Relaxed point defects in Bi3ScO6 (R-3)

Each is one defect in a periodic cell, named by the atoms that it adds and removes. Nearby atoms may have rearranged, and its site needn't be the most stable one. Unless it was free, the lattice is the bulk crystal's, which may come from another functional.

One interstitial K atom (Bi18KO36Sc6, charge +1), loosely relaxed in r2SCAN:
61
Lattice="5.1101 -8.8509 0 -5.1101 -8.8509 0 0 0 -10.6445" pbc="T T T"
O -1.201 -13.208 -10.014
O -0.563 -10.025 -9.996
O 1.73 -12.287 -9.945
O 3.468 -8.562 -9.508
O -4.017 -7.368 -9.483
Bi -2.347 -5.737 -9.357
O 0.703 -1.431 -9.389
Bi 0.879 -8.281 -9.261
Bi 1.558 -4.055 -9.263
Sc -0.058 -11.8 -8.908
Bi 3.686 -10.522 -8.713
Bi -0.862 -15.25 -8.552
Bi -2.643 -9.317 -8.478
O -0.522 -4.452 -8.49
O -0.934 -7.273 -8.441
O 1.807 -6.073 -8.348
O -1.811 -11.304 -7.781
O 1.208 -10.422 -7.803
O 0.165 -13.502 -7.589
K 2.485 -12.607 -7.121
Sc 0.073 -5.907 -7.113
O 3.851 -10.121 -6.579
O -0.504 -15.996 -6.455
O -3.353 -9.409 -6.418
O 0.649 -7.49 -5.801
O -1.586 -5.741 -5.819
Bi -2.408 -11.355 -5.684
Bi 1.572 -9.844 -5.706
O 1.052 -4.599 -5.722
Bi 0.626 -14.358 -5.547
Sc -0.027 -0.079 -5.341
Bi -1.539 -7.782 -5.021
Bi 2.402 -6.366 -4.943
O 1.71 -11.898 -4.771
O -0.642 -10.295 -4.847
Bi -0.705 -3.629 -4.794
O -1.019 -13.311 -4.604
O -3.887 -7.52 -4.284
O 3.323 -8.521 -4.228
O 0.563 -1.808 -4.163
Sc 0.077 -11.809 -3.547
O -1.237 -7.2 -2.98
O 1.792 -6.422 -2.901
O -0.353 -4.181 -2.808
O 0.709 -13.348 -2.187
O -1.624 -11.586 -2.196
Bi -3.461 -6.93 -2.228
O 1.066 -10.514 -2.147
Bi 2.74 -8.475 -2.144
Bi 0.909 -2.309 -2.051
Sc 0.068 -5.983 -1.768
Bi -1.516 -13.699 -1.454
O -0.614 -16.126 -1.428
Bi -0.834 -9.521 -1.445
O -3.357 -9.006 -1.369
Bi 2.386 -12.191 -1.327
O 4.181 -10.18 -1.264
O 0.557 -7.721 -0.677
O -1.757 -5.672 -0.706
O 1.292 -4.661 -0.655
Sc -4.999 -8.702 -0.105

One interstitial K atom (Bi18KO36Sc6, charge -1), loosely relaxed in r2SCAN:
61
Lattice="5.1101 -8.8509 0 -5.1101 -8.8509 0 0 0 -10.6445" pbc="T T T"
O -0.604 -10.099 -10.052
O -1.242 -13.23 -9.943
O 1.775 -12.186 -9.931
O 3.332 -8.613 -9.658
Bi 0.774 -8.208 -9.287
O -4.129 -7.427 -9.289
O 0.63 -1.466 -9.332
Bi -2.377 -5.529 -9.187
Bi 1.583 -4.12 -9.228
Sc -0.033 -11.788 -8.877
Bi 3.36 -10.52 -8.715
Bi -0.856 -15.339 -8.516
Bi -2.701 -9.315 -8.479
O 1.643 -6.198 -8.511
O -1.039 -7.269 -8.446
O -0.587 -4.45 -8.448
O 0.348 -13.554 -7.75
O 1.244 -10.451 -7.808
O -1.701 -11.283 -7.662
Sc 0.054 -5.976 -7.064
O 3.674 -9.652 -6.69
K 0.108 -2.746 -6.596
O -0.496 -15.847 -6.38
O -3.391 -9.324 -6.445
O -1.729 -5.938 -5.994
O 1.316 -4.807 -5.961
O 0.656 -7.525 -5.787
Bi 0.763 -14.187 -5.706
Bi 1.662 -9.793 -5.72
Bi -2.257 -11.442 -5.545
Sc 0.01 -17.635 -5.244
Bi -1.613 -7.915 -4.988
O 1.607 -11.863 -4.874
Bi 2.425 -6.335 -4.916
O -0.967 -13.206 -4.715
O -0.676 -10.258 -4.703
O -3.832 -7.436 -4.285
Bi -1.664 -4.277 -4.342
O 0.749 -1.589 -4.2
O 3.356 -8.643 -4.116
Sc 0.086 -11.773 -3.442
O -1.197 -7.141 -2.998
O 1.777 -6.327 -2.854
O -0.24 -4.056 -2.625
O -1.656 -11.619 -2.251
O 1.121 -10.472 -2.186
Bi -3.37 -6.711 -2.229
Bi 0.915 -2.261 -2.215
Bi 2.756 -8.48 -2.064
O 0.624 -13.261 -2.016
Sc 0.071 -5.906 -1.72
Bi -1.541 -13.739 -1.408
O 4.207 -10.098 -1.354
Bi -0.92 -9.473 -1.442
O -0.594 -16.072 -1.345
Bi 2.455 -12.179 -1.324
O -3.216 -8.813 -1.196
O 0.378 -7.682 -0.66
O -1.805 -5.533 -0.619
O 1.332 -4.741 -0.549
Sc -4.956 -8.729 -0.084

One interstitial K atom (Bi18KO36Sc6, atomic moments summing to 0.8 μB), loosely relaxed in r2SCAN:
61
Lattice="5.1101 -8.8509 0 -5.1101 -8.8509 0 0 0 -10.6445" pbc="T T T"
O -1.216 -13.219 -9.976
O -0.549 -10.078 -10.017
O 1.78 -12.162 -9.922
O 3.295 -8.702 -9.652
Bi 0.808 -8.215 -9.289
O -4.1 -7.473 -9.313
Bi 1.614 -4.122 -9.305
O 0.666 -1.477 -9.311
Bi -2.384 -5.516 -9.168
Sc -0.041 -11.791 -8.85
Bi 3.285 -10.598 -8.662
Bi -0.808 -15.339 -8.501
Bi -2.674 -9.249 -8.474
O -1.031 -7.269 -8.518
O -0.568 -4.453 -8.461
O 1.7 -6.128 -8.407
O 1.237 -10.459 -7.773
O 0.375 -13.567 -7.741
O -1.709 -11.315 -7.619
Sc 0.001 -6.008 -7.118
K 0.374 -2.617 -6.834
O 3.699 -9.705 -6.648
O -0.463 -15.835 -6.393
O -3.334 -9.204 -6.415
O -1.849 -5.969 -6.153
O 0.638 -7.558 -5.82
Bi 0.785 -14.169 -5.677
Bi 1.698 -9.805 -5.673
O 0.82 -4.819 -5.611
Bi -2.196 -11.403 -5.489
Sc -0.028 -17.605 -5.258
Bi -1.662 -7.867 -4.977
Bi 2.308 -6.314 -4.926
O 1.721 -11.893 -4.795
O -0.975 -13.132 -4.725
O -0.64 -10.23 -4.681
Bi -1.3 -4.144 -4.63
O 3.289 -8.493 -4.162
O -3.871 -7.406 -4.216
O 0.591 -1.594 -4.227
Sc 0.163 -11.781 -3.437
O -1.272 -7.103 -2.949
O 1.75 -6.349 -2.875
O -0.39 -4.049 -2.636
Bi 0.873 -2.241 -2.251
O 0.771 -13.325 -2.166
O -1.565 -11.616 -2.19
O 1.106 -10.446 -2.151
Bi 2.733 -8.449 -2.073
Bi -3.468 -6.884 -2.116
Sc 0.011 -5.927 -1.732
Bi -1.522 -13.729 -1.436
O 4.19 -10.144 -1.367
Bi -0.868 -9.526 -1.429
O -0.607 -16.111 -1.309
Bi 2.496 -12.195 -1.306
O -3.333 -8.959 -1.258
O 0.46 -7.677 -0.671
O -1.781 -5.492 -0.588
O 1.387 -4.768 -0.627
Sc -5.02 -8.833 -0.019

One interstitial Ag atom (AgBi18O36Sc6, charge +1), loosely relaxed in r2SCAN:
61
Lattice="5.1101 -8.8509 0 -5.1101 -8.8509 0 0 0 -10.6445" pbc="T T T"
Sc -5.086 -8.857 -10.629
O -1.251 -13.188 -9.993
O 1.764 -12.206 -9.952
O -0.536 -10.068 -9.979
O 3.334 -8.652 -9.488
O -4.101 -7.504 -9.323
Bi 1.613 -4.1 -9.333
O 0.704 -1.508 -9.294
Bi 0.803 -8.181 -9.234
Bi -2.41 -5.497 -9.206
Sc -0.044 -11.812 -8.86
Bi 3.281 -10.66 -8.647
Bi -0.821 -15.365 -8.489
Bi -2.665 -9.241 -8.473
O -1.037 -7.21 -8.371
O 1.67 -6.103 -8.418
O -0.63 -4.383 -8.449
O 1.24 -10.49 -7.758
O 0.429 -13.576 -7.744
O -1.704 -11.34 -7.638
Sc 0.014 -5.887 -7.081
Ag 0.458 -2.582 -7.103
O 3.785 -10.004 -6.547
O -0.506 -15.883 -6.392
O -3.397 -9.312 -6.427
O 0.669 -7.427 -5.775
O -1.651 -5.703 -5.752
O 0.993 -4.52 -5.795
Bi 0.822 -14.143 -5.685
Bi 1.611 -9.872 -5.674
Bi -2.251 -11.39 -5.558
Sc 5.075 -8.825 -5.286
Bi -1.576 -7.779 -4.944
Bi 2.404 -6.343 -4.924
O -0.941 -13.122 -4.81
O 1.756 -11.948 -4.801
O -0.57 -10.227 -4.772
Bi -0.958 -3.672 -4.834
O 3.268 -8.408 -4.2
O -3.85 -7.491 -4.21
O 0.351 -1.697 -4.144
Sc 0.115 -11.8 -3.484
O -1.267 -7.227 -2.902
O 1.772 -6.372 -2.865
O -0.551 -4.191 -2.825
O 0.729 -13.379 -2.236
O -1.601 -11.626 -2.226
O 1.056 -10.457 -2.182
Bi 2.687 -8.434 -2.098
Bi -3.541 -6.974 -2.126
Bi 0.838 -2.267 -2.141
Sc -0.012 -5.951 -1.761
Bi -1.546 -13.715 -1.45
Bi 2.465 -12.244 -1.357
Bi -0.844 -9.542 -1.401
O -0.629 -16.176 -1.327
O -3.449 -9.083 -1.322
O 4.125 -10.242 -1.242
O 1.315 -4.673 -0.703
O 0.484 -7.677 -0.643
O -1.767 -5.486 -0.608

One interstitial Ag atom (AgBi18O36Sc6, charge +3), loosely relaxed in r2SCAN:
61
Lattice="5.1101 -8.8509 0 -5.1101 -8.8509 0 0 0 -10.6445" pbc="T T T"
Sc -5.085 -8.835 -10.614
O -1.184 -13.251 -10.114
O 1.842 -12.086 -10.021
O -0.521 -10.028 -10.016
O 3.343 -8.65 -9.519
O -4.066 -7.505 -9.384
O 0.771 -1.496 -9.443
Bi 0.825 -8.182 -9.301
Bi -2.3 -5.488 -9.271
Bi 1.684 -4.113 -9.338
Sc -0.006 -11.791 -8.914
Bi 3.268 -10.639 -8.653
Bi -0.788 -15.354 -8.532
Bi -2.649 -9.251 -8.523
O -0.538 -4.381 -8.485
O -0.978 -7.178 -8.432
O 1.765 -6.082 -8.386
O 0.471 -13.548 -7.833
O 1.231 -10.418 -7.806
O -1.705 -11.361 -7.74
Ag 0.422 -2.559 -7.18
Sc 0.083 -5.887 -7.088
O 3.743 -9.991 -6.518
O -3.45 -9.38 -6.507
O -0.501 -15.857 -6.407
Bi 0.893 -14.122 -5.771
O -1.58 -5.696 -5.775
O 1.037 -4.492 -5.829
Bi 1.636 -9.868 -5.657
O 0.703 -7.432 -5.746
Bi -2.288 -11.401 -5.643
Sc -0.003 -17.672 -5.305
Bi -1.505 -7.791 -5.006
Bi 2.56 -6.291 -5.041
O -0.92 -13.163 -4.932
Bi -0.904 -3.674 -4.863
O 1.751 -11.975 -4.736
O -0.632 -10.245 -4.714
O -3.841 -7.448 -4.258
O 3.272 -8.393 -4.237
O 0.432 -1.696 -4.159
Sc 0.04 -11.851 -3.567
O -1.195 -7.218 -2.961
O 2.184 -6.114 -2.83
O -0.442 -4.175 -2.849
O -1.762 -11.888 -2.322
O 0.478 -13.463 -2.197
O 0.981 -10.519 -2.174
Bi -3.469 -6.939 -2.22
Bi 0.837 -2.249 -2.162
Bi 2.693 -8.434 -2.145
Sc 0.015 -5.915 -1.807
Bi -1.543 -13.829 -1.487
O -3.606 -8.984 -1.465
Bi 2.452 -12.135 -1.416
Bi -0.817 -9.525 -1.431
O -0.779 -15.935 -1.303
O 4.002 -10.242 -1.307
O 0.46 -7.768 -0.79
O 1.524 -4.891 -0.69
O -1.608 -5.413 -0.649

One interstitial Ag atom (AgBi18O36Sc6, charge -1), loosely relaxed in r2SCAN:
61
Lattice="5.1101 -8.8509 0 -5.1101 -8.8509 0 0 0 -10.6445" pbc="T T T"
O -3.454 -7.617 -10.228
O 1.836 -12.071 -10.002
O -1.094 -13.168 -9.857
O -0.565 -10.042 -9.924
O 3.147 -9.029 -9.815
Bi 0.998 -8.241 -9.278
Bi -2.524 -5.757 -9.29
Bi 1.296 -3.976 -9.263
O 0.642 -1.453 -9.296
Sc 0.09 -11.721 -8.822
O 1.511 -6.133 -8.69
Bi 3.378 -10.856 -8.612
Bi -2.485 -9.302 -8.552
O -0.68 -4.473 -8.494
O -1.141 -7.298 -8.372
Ag -0.119 -17.008 -8.053
Bi -1.264 -14.589 -8.044
O 1.347 -10.429 -7.761
O -1.569 -11.18 -7.65
O 0.651 -13.362 -7.528
Sc -0.006 -6.02 -7.11
O 3.737 -9.838 -6.535
O -3.35 -9.207 -6.423
O 1.024 -7.508 -6.076
O -0.567 -15.751 -5.942
O 0.962 -4.621 -5.879
O -1.642 -5.759 -5.798
Bi -2.454 -11.396 -5.694
Bi 1.71 -9.776 -5.672
Bi 0.923 -14.009 -5.485
Sc -0.004 -17.682 -5.174
Bi -0.87 -3.701 -5.04
Bi -1.687 -7.914 -4.89
Bi 2.512 -6.294 -4.898
O -1.005 -13.05 -4.788
O 1.666 -11.939 -4.693
O -0.981 -10.214 -4.547
O 0.436 -1.831 -4.307
O 3.223 -8.531 -4.16
O -3.711 -7.689 -4.132
Sc -0.047 -11.74 -3.469
O -0.537 -4.342 -3.049
O -1.234 -7.371 -2.815
O 1.785 -6.458 -2.789
Bi 0.885 -2.419 -2.26
O 0.973 -10.427 -2.17
O 0.605 -13.371 -2.149
Bi 2.62 -8.457 -2.064
O -1.624 -11.682 -2.028
Bi -3.478 -7.057 -1.958
Sc -0.004 -5.951 -1.779
O -3.524 -9.269 -1.593
O -0.625 -16.251 -1.414
Bi 2.449 -12.229 -1.418
Bi -0.896 -9.509 -1.375
Bi -1.467 -13.737 -1.269
O 4.19 -10.42 -1.348
O 1.172 -4.557 -0.651
O 0.504 -7.705 -0.647
O -1.769 -5.439 -0.644
Sc 0.023 -0.092 -0.124

One interstitial Ag atom (AgBi18O36Sc6, atomic moments summing to 0.8 μB), loosely relaxed in r2SCAN:
61
Lattice="5.1101 -8.8509 0 -5.1101 -8.8509 0 0 0 -10.6445" pbc="T T T"
Sc -5.051 -8.856 -10.64
O -1.211 -13.193 -9.986
O 1.775 -12.205 -9.975
O -0.539 -10.067 -9.989
O 3.368 -8.63 -9.497
O -4.095 -7.51 -9.317
Bi 1.616 -4.091 -9.299
O 0.739 -1.527 -9.347
Bi 0.795 -8.162 -9.224
Bi -2.393 -5.499 -9.237
Sc -0.036 -11.811 -8.856
Bi 3.268 -10.631 -8.65
Bi -0.807 -15.381 -8.469
Bi -2.645 -9.255 -8.479
O -0.592 -4.451 -8.53
O -1.035 -7.237 -8.36
O 1.692 -6.108 -8.381
O 1.235 -10.47 -7.778
O 0.454 -13.562 -7.727
O -1.687 -11.315 -7.654
Sc 0.018 -5.887 -7.062
Ag 0.335 -2.569 -7.109
O 3.686 -9.825 -6.577
O -0.443 -15.892 -6.392
O -3.361 -9.285 -6.419
O 0.664 -7.475 -5.803
O -1.674 -5.68 -5.825
Bi 0.825 -14.113 -5.659
Bi 1.609 -9.828 -5.677
Bi -2.366 -11.384 -5.591
O 1.007 -4.702 -5.611
Sc 5.079 -8.821 -5.27
Bi -1.575 -7.802 -4.968
O 1.666 -11.931 -4.866
Bi 2.394 -6.323 -4.908
O -1.002 -13.135 -4.804
Bi -0.97 -3.684 -4.849
O -0.729 -10.174 -4.698
O 3.284 -8.532 -4.152
O -3.852 -7.518 -4.199
O 0.453 -1.712 -4.151
Sc 0.045 -11.774 -3.521
O -1.262 -7.203 -2.926
O 1.78 -6.407 -2.854
O -0.406 -4.164 -2.795
O 0.701 -13.345 -2.249
O -1.621 -11.633 -2.188
O 1.052 -10.468 -2.201
Bi 2.709 -8.464 -2.084
Bi -3.515 -6.962 -2.139
Bi 0.85 -2.305 -2.136
Sc 0.008 -5.942 -1.758
Bi -1.528 -13.721 -1.427
Bi 2.446 -12.235 -1.398
Bi -0.852 -9.53 -1.408
O -0.606 -16.184 -1.341
O 4.135 -10.234 -1.256
O -3.392 -9.034 -1.297
O 1.335 -4.697 -0.665
O 0.436 -7.666 -0.62
O -1.777 -5.489 -0.643

One interstitial Ag atom (AgBi18O36Sc6, charge +2, atomic moments summing to 0.9 μB), loosely relaxed in r2SCAN:
61
Lattice="5.1101 -8.8509 0 -5.1101 -8.8509 0 0 0 -10.6445" pbc="T T T"
O -1.227 -13.141 -9.998
O 1.796 -12.13 -9.98
O -0.49 -9.992 -9.981
O 3.162 -8.974 -9.663
Bi 0.928 -8.212 -9.275
O -4.245 -7.483 -9.29
Bi 1.435 -3.98 -9.283
Bi -2.368 -5.605 -9.249
O 0.593 -1.453 -9.212
Sc -0.021 -11.75 -8.903
Bi -0.953 -15.002 -8.616
Bi 3.279 -10.936 -8.604
Bi -2.464 -9.303 -8.56
O -0.642 -4.449 -8.497
O -1.076 -7.258 -8.404
O 1.719 -6.013 -8.445
O -1.745 -11.281 -7.789
Ag 5 -8.745 -7.753
O 0.304 -13.472 -7.709
O 1.244 -10.498 -7.718
Sc 0.046 -5.953 -7.078
O -0.562 -15.926 -6.438
O 3.846 -10.031 -6.444
O -3.164 -9.259 -6.405
O 0.735 -7.52 -5.874
O -1.598 -5.701 -5.768
O 1.016 -4.583 -5.827
Bi 0.841 -14.093 -5.669
Bi -2.422 -11.316 -5.706
Bi 1.577 -9.899 -5.649
Sc 0.005 -17.691 -5.041
Bi -0.82 -3.655 -4.985
O 1.663 -12.052 -4.873
Bi -1.576 -7.787 -4.934
Bi 2.449 -6.326 -4.941
O -0.973 -13.246 -4.757
O -0.649 -10.277 -4.847
O -3.798 -7.498 -4.162
O 0.591 -1.766 -4.211
O 3.362 -8.392 -4.12
Sc 0.014 -11.827 -3.552
O 1.779 -6.369 -2.88
O -0.46 -4.181 -2.939
O -1.273 -7.266 -2.838
O 0.661 -13.35 -2.186
O -1.636 -11.599 -2.227
O 1.05 -10.486 -2.247
Bi 2.657 -8.412 -2.068
Bi -3.479 -6.958 -2.065
Bi 0.869 -2.371 -2.149
Sc 0.011 -5.923 -1.779
Bi -1.544 -13.697 -1.449
Bi 2.41 -12.185 -1.421
O 4.153 -10.256 -1.374
Bi -0.84 -9.507 -1.449
O -0.683 -16.139 -1.245
O -3.41 -9.051 -1.23
O 0.551 -7.668 -0.66
O 1.231 -4.575 -0.672
O -1.776 -5.556 -0.639
Sc 5.06 -8.893 -0.06

One interstitial B atom (BBi18O36Sc6, charge +3), loosely relaxed in r2SCAN:
61
Lattice="5.1101 -8.8509 0 -5.1101 -8.8509 0 0 0 -10.6445" pbc="T T T"
Sc 5.084 -8.873 -10.587
O 1.712 -12.246 -10.105
O -0.553 -10.073 -9.993
O -1.306 -13.241 -9.898
O 3.209 -8.75 -9.542
Bi 0.987 -8.16 -9.26
O -4.129 -7.484 -9.327
Bi -2.438 -5.541 -9.294
Bi 1.524 -4.071 -9.277
Sc -0.047 -11.852 -8.901
Bi 3.261 -10.899 -8.831
O 0.513 -1.327 -8.771
Bi -2.386 -9.149 -8.712
O 1.602 -6.083 -8.473
O -0.702 -4.397 -8.476
Bi -0.79 -15.349 -8.426
O -1.128 -7.278 -8.345
O 0.476 -13.604 -7.751
O 1.292 -10.62 -7.79
O -1.71 -11.274 -7.719
B 0.357 -1.029 -7.427
Sc -0.049 -5.87 -7.089
O 4.263 -10.085 -6.796
O -3.713 -9.349 -6.717
O -0.565 -15.871 -6.307
O 1.051 -4.453 -5.928
O 0.627 -7.433 -5.774
Bi 0.884 -14.111 -5.662
Bi -2.337 -11.494 -5.684
Bi 1.464 -9.968 -5.711
O -1.637 -5.689 -5.725
Sc 5.046 -8.747 -5.09
Bi 2.423 -6.38 -4.958
Bi -0.797 -3.554 -4.956
O -1.01 -13.098 -4.922
O 1.703 -12 -4.861
O -0.539 -10.262 -4.872
Bi -1.547 -7.754 -4.939
O 3.205 -8.42 -4.241
O -3.834 -7.536 -4.133
O 0.296 -1.669 -4.077
Sc 0.058 -11.863 -3.511
O -0.362 -4.212 -2.957
O -1.21 -7.245 -2.921
O 1.87 -6.43 -2.816
O 0.713 -13.5 -2.335
O -1.578 -11.691 -2.187
O 1.051 -10.532 -2.233
Bi 2.614 -8.414 -2.12
Bi -3.517 -6.999 -2.05
Bi 0.878 -2.402 -2.079
Sc 0.022 -5.943 -1.791
Bi 2.474 -12.275 -1.495
O -0.608 -16.329 -1.358
Bi -1.541 -13.747 -1.366
Bi -0.839 -9.578 -1.433
O -3.349 -9.157 -0.98
O -0.84 -1.74 -0.846
O 0.618 -7.711 -0.679
O -1.749 -5.529 -0.696
O 1.296 -4.606 -0.691

One interstitial B atom (BBi18O36Sc6, charge +1), loosely relaxed in r2SCAN:
61
Lattice="5.1101 -8.8509 0 -5.1101 -8.8509 0 0 0 -10.6445" pbc="T T T"
Sc -5.059 -8.825 -10.639
O 1.66 -12.4 -10.079
O -0.497 -10.042 -10.005
O -1.378 -13.067 -9.769
O 3.304 -8.651 -9.575
O 0.885 -16.073 -9.496
Bi 1.121 -8.13 -9.279
Bi -2.493 -5.56 -9.255
Bi 1.49 -3.941 -8.966
Bi 3.374 -10.927 -8.949
O 0.582 -1.269 -8.868
Sc 0.057 -11.779 -8.826
Bi -2.161 -9.19 -8.688
Bi -0.824 -15.259 -8.415
O 1.526 -6.064 -8.401
O -1.075 -7.323 -8.35
O -0.751 -4.305 -8.2
O 1.519 -10.601 -7.94
O 0.47 -13.549 -7.667
B 0.396 -0.995 -7.519
O -1.111 -10.615 -7.439
Sc -0.149 -5.938 -7.019
O 4.278 -10.088 -6.945
O -3.702 -9.37 -6.746
O -0.451 -15.924 -6.363
Bi -2.52 -11.762 -6.068
O 0.589 -7.513 -5.777
O -1.803 -5.852 -5.76
Bi 1.405 -9.909 -5.72
Bi 0.862 -14.155 -5.603
O 0.886 -4.709 -5.602
Sc 5.001 -8.836 -5.163
O -1.057 -13.062 -4.97
Bi 2.342 -6.396 -4.982
O 1.64 -11.966 -4.86
Bi -1.582 -7.957 -4.917
Bi -0.949 -3.615 -4.946
O -0.355 -9.998 -4.457
O 3.083 -8.573 -4.376
O 0.066 -1.767 -4.161
O -3.874 -7.726 -4.116
Sc -0.032 -11.828 -3.561
O -1.238 -7.263 -2.941
O 1.83 -6.515 -2.897
O -0.539 -4.206 -2.92
O 0.743 -13.482 -2.428
Bi 2.629 -8.482 -2.183
O -1.557 -11.678 -2.074
O 1.075 -10.618 -2.098
Bi -3.52 -7.026 -2.096
Bi 0.825 -2.464 -2.149
Sc 0.028 -5.949 -1.796
O -0.597 -16.413 -1.508
Bi 2.396 -12.338 -1.507
Bi -0.82 -9.579 -1.463
Bi -1.624 -13.666 -1.219
O -3.285 -9.087 -1.055
O 1.334 -4.529 -0.924
O -0.784 -1.69 -0.905
O 0.729 -7.686 -0.694
O -1.692 -5.615 -0.601

One interstitial B atom (BBi18O36Sc6, charge +2, atomic moments summing to 0.7 μB), loosely relaxed in r2SCAN:
61
Lattice="5.1101 -8.8509 0 -5.1101 -8.8509 0 0 0 -10.6445" pbc="T T T"
Sc -5.043 -8.86 -10.536
O 1.691 -12.263 -10.13
O -1.284 -13.236 -9.958
O -0.435 -10.047 -9.873
O 3.3 -8.659 -9.535
O -4.104 -7.422 -9.339
Bi -2.442 -5.564 -9.313
Bi 1.569 -4.005 -9.317
Bi 1.045 -8.117 -9.237
Sc 0.001 -11.908 -8.879
Bi 3.311 -10.915 -8.89
O 0.479 -1.339 -8.719
Bi -2.159 -9.198 -8.468
O -1.006 -7.125 -8.543
O 1.637 -5.995 -8.455
O -0.722 -4.28 -8.46
Bi -0.789 -15.358 -8.443
O 1.305 -10.709 -7.763
O 0.517 -13.628 -7.733
O -1.785 -11.54 -7.737
B 0.299 -1.072 -7.381
Sc -0.054 -5.793 -7.137
O 4.17 -10.105 -6.789
O -3.797 -9.46 -6.604
O -0.552 -15.881 -6.313
O 1.041 -4.425 -5.909
O 0.603 -7.4 -5.823
O -1.669 -5.715 -5.783
Bi -2.371 -11.552 -5.686
Bi 1.472 -9.987 -5.745
Bi 0.867 -14.133 -5.643
Sc 5.006 -8.77 -5.089
Bi -1.511 -7.789 -4.982
Bi 2.4 -6.394 -4.974
O -1.021 -13.112 -4.872
O -0.541 -10.262 -4.917
Bi -0.849 -3.559 -4.947
O 1.717 -11.974 -4.818
O 3.172 -8.401 -4.241
O -3.862 -7.544 -4.175
O 0.151 -1.674 -4.022
Sc 0.037 -11.797 -3.511
O -0.434 -4.262 -2.971
O -1.192 -7.333 -2.914
O 1.836 -6.461 -2.846
O 0.699 -13.422 -2.333
O -1.592 -11.628 -2.165
O 0.993 -10.445 -2.227
Bi 2.619 -8.403 -2.095
Bi -3.534 -7.049 -2.105
Bi 0.863 -2.381 -2.073
Sc 0.02 -5.95 -1.805
Bi 2.466 -12.303 -1.5
Bi -1.534 -13.732 -1.41
O -0.61 -16.295 -1.333
Bi -0.838 -9.559 -1.325
O -3.477 -9.153 -1.282
O 0.674 -7.696 -0.659
O -1.751 -5.485 -0.725
O 1.323 -4.643 -0.723
O -0.786 -1.783 -0.714

One interstitial Al atom (AlBi18O36Sc6, charge +3), loosely relaxed in r2SCAN:
61
Lattice="5.1101 -8.8509 0 -5.1101 -8.8509 0 0 0 -10.6445" pbc="T T T"
Sc -5.105 -8.856 -10.61
O -1.352 -13.024 -10.028
O 1.734 -12.357 -10.024
O -0.379 -10.031 -10.037
Bi 0.895 -8.181 -9.293
Bi -2.418 -5.55 -9.29
Bi 1.521 -3.987 -9.291
O 3.624 -8.691 -9.002
O -4.211 -7.654 -9.012
O 0.604 -1.378 -9.002
Sc -0.003 -11.803 -8.931
Bi -0.935 -15.165 -8.602
Bi 3.381 -10.935 -8.585
Bi -2.44 -9.313 -8.577
O -0.928 -7.301 -8.422
O 1.691 -6.008 -8.414
O -0.749 -4.397 -8.42
O 0.434 -13.539 -7.766
O -1.75 -11.345 -7.768
O 1.275 -10.523 -7.78
Al -5.11 -8.849 -7.732
Sc 0.002 -5.902 -7.087
O -0.526 -16.204 -6.679
O 4.085 -10.056 -6.67
O -3.553 -9.136 -6.671
O 0.646 -7.462 -5.779
O -1.682 -5.695 -5.789
O 1.029 -4.551 -5.802
Bi 0.867 -14.05 -5.715
Bi -2.383 -11.452 -5.709
Bi 1.499 -9.919 -5.717
Sc 5.101 -8.851 -5.055
O 1.645 -12.055 -4.962
O -0.599 -10.255 -4.959
Bi -1.612 -7.754 -4.96
Bi 2.405 -6.372 -4.959
Bi -0.799 -3.585 -4.965
O -1.047 -13.103 -4.934
O 3.327 -8.412 -4.141
O -3.848 -7.533 -4.143
O 0.476 -1.753 -4.13
Sc 0.006 -11.802 -3.567
O -1.309 -7.197 -2.908
O 1.777 -6.386 -2.907
O -0.459 -4.13 -2.916
O 0.656 -13.354 -2.299
O -1.675 -11.595 -2.305
O 1.03 -10.448 -2.314
Bi 2.647 -8.409 -2.075
Bi -3.5 -6.949 -2.077
Bi 0.834 -2.356 -2.074
Sc -0.001 -5.905 -1.811
Bi -1.584 -13.671 -1.453
Bi -0.829 -9.501 -1.455
Bi 2.412 -12.237 -1.443
O -0.716 -16.142 -1.117
O 4.11 -10.271 -1.099
O -3.393 -9.012 -1.123
O 0.521 -7.651 -0.7
O -1.778 -5.493 -0.692
O 1.248 -4.572 -0.701

One interstitial Al atom (AlBi18O36Sc6, charge +1), loosely relaxed in r2SCAN:
61
Lattice="5.1101 -8.8509 0 -5.1101 -8.8509 0 0 0 -10.6445" pbc="T T T"
Sc -0.039 -17.616 -10.553
O -0.3 -10.091 -10.09
O 1.703 -12.386 -10.04
O -1.419 -12.923 -9.937
Bi 0.987 -8.212 -9.312
Bi -2.596 -5.51 -9.261
Bi 1.472 -3.912 -9.225
O -3.969 -7.841 -9.043
O 0.454 -1.467 -9.029
Sc 0.028 -11.761 -8.867
O 3.653 -8.604 -8.948
Bi -2.332 -9.281 -8.595
O 1.461 -6.099 -8.601
Bi 3.421 -10.916 -8.512
O -0.831 -4.415 -8.389
Bi -1.193 -14.888 -8.288
O -0.939 -7.495 -8.319
Al -5.027 -8.787 -7.759
O 0.75 -13.459 -7.746
O -1.678 -11.463 -7.687
O 1.18 -10.392 -7.712
Sc -0.068 -5.955 -7.129
O -3.458 -9.215 -6.683
O -0.297 -16.237 -6.603
O 4.142 -10.018 -6.648
O 0.654 -7.452 -5.761
O -1.732 -5.727 -5.79
O 0.981 -4.608 -5.81
Bi 0.939 -14.076 -5.702
Bi -2.374 -11.474 -5.712
Bi 1.454 -9.888 -5.658
Sc -5.101 -8.852 -5.069
Bi -1.598 -7.786 -4.95
Bi 2.428 -6.282 -4.995
O -1.048 -13.111 -4.88
O 1.659 -12.061 -4.903
O -0.612 -10.272 -4.905
Bi -0.799 -3.567 -4.941
O 3.338 -8.42 -4.175
O -3.808 -7.578 -4.121
O 0.458 -1.774 -4.108
Sc -0.005 -11.858 -3.533
O -1.271 -7.187 -2.921
O 1.806 -6.3 -2.885
O -0.508 -4.135 -2.909
O 0.674 -13.386 -2.27
O -1.672 -11.642 -2.256
O 1.006 -10.455 -2.337
Bi 2.677 -8.394 -2.138
Bi -3.501 -6.969 -2.072
Bi 0.832 -2.282 -2.026
Sc -0.005 -5.889 -1.786
Bi -0.795 -9.51 -1.453
Bi 2.435 -12.269 -1.444
O -0.662 -16.188 -1.306
Bi -1.611 -13.68 -1.332
O -3.447 -9.051 -1.161
O 4.088 -10.213 -1.114
O 0.474 -7.649 -0.706
O -1.797 -5.44 -0.696
O 1.242 -4.546 -0.651
